Relaxed structures from a DFT study of one Bi atom on free-standing monolayer GaS with one S vacancy in the upper face

They can include metastable forms and reference structures, such as a clean host or a free molecule. Learned potentials proposed many of the starting structures, and made any amorphous part.

A slab (BiGa32S31, net moment 1 μB), relaxed in r2SCAN+rVV10:
64
Lattice="14.3082 0 0 -7.1541 12.3913 0 0 0 19" pbc="T T F"
Bi -0.009 2.273 5.562
S 7.145 12.352 8.641
S 1.783 3.073 8.821
S 5.358 3.066 8.845
S 8.931 3.066 8.844
S 12.507 3.073 8.82
S -0.009 6.168 8.815
S 7.145 6.159 8.847
S -1.793 9.255 8.819
S 1.774 9.255 8.819
S 5.352 9.257 8.822
S 8.938 9.258 8.822
S -3.582 12.353 8.816
S 3.563 12.353 8.816
S 3.572 6.159 8.857
S 10.718 6.159 8.857
S -0.009 12.361 8.854
Ga 1.729 0.969 9.819
Ga 12.56 0.969 9.82
Ga 7.145 10.348 9.832
Ga 5.344 1 9.913
Ga 8.946 1 9.912
Ga -0.009 4.109 9.89
Ga 3.567 4.088 9.921
Ga 7.145 4.096 9.924
Ga 10.723 4.088 9.921
Ga -1.791 7.197 9.906
Ga 1.772 7.197 9.906
Ga 5.363 7.204 9.917
Ga 8.927 7.204 9.917
Ga -3.578 10.287 9.893
Ga -0.009 10.284 9.905
Ga 3.559 10.287 9.893
Ga 1.552 0.868 12.277
Ga 12.74 0.866 12.278
Ga 8.977 1 12.35
Ga -0.009 4.09 12.326
Ga -1.793 7.196 12.347
Ga 1.775 7.196 12.346
Ga -3.593 10.295 12.328
Ga -0.009 10.286 12.345
Ga 3.574 10.295 12.328
Ga 7.144 10.555 12.288
Ga 5.313 1 12.35
Ga 3.551 4.061 12.357
Ga 7.145 4.095 12.366
Ga 10.739 4.06 12.357
Ga 5.378 7.231 12.354
Ga 8.912 7.231 12.354
S 1.728 2.96 13.364
S 12.562 2.959 13.364
S 5.348 3.056 13.438
S 8.942 3.056 13.438
S -0.009 6.149 13.42
S 3.57 6.162 13.406
S 7.145 6.172 13.435
S 10.72 6.162 13.406
S -1.808 9.266 13.42
S 1.789 9.266 13.42
S 5.419 9.355 13.371
S 8.871 9.355 13.371
S -3.702 12.366 13.365
S -0.009 12.36 13.4
S 3.684 12.366 13.365
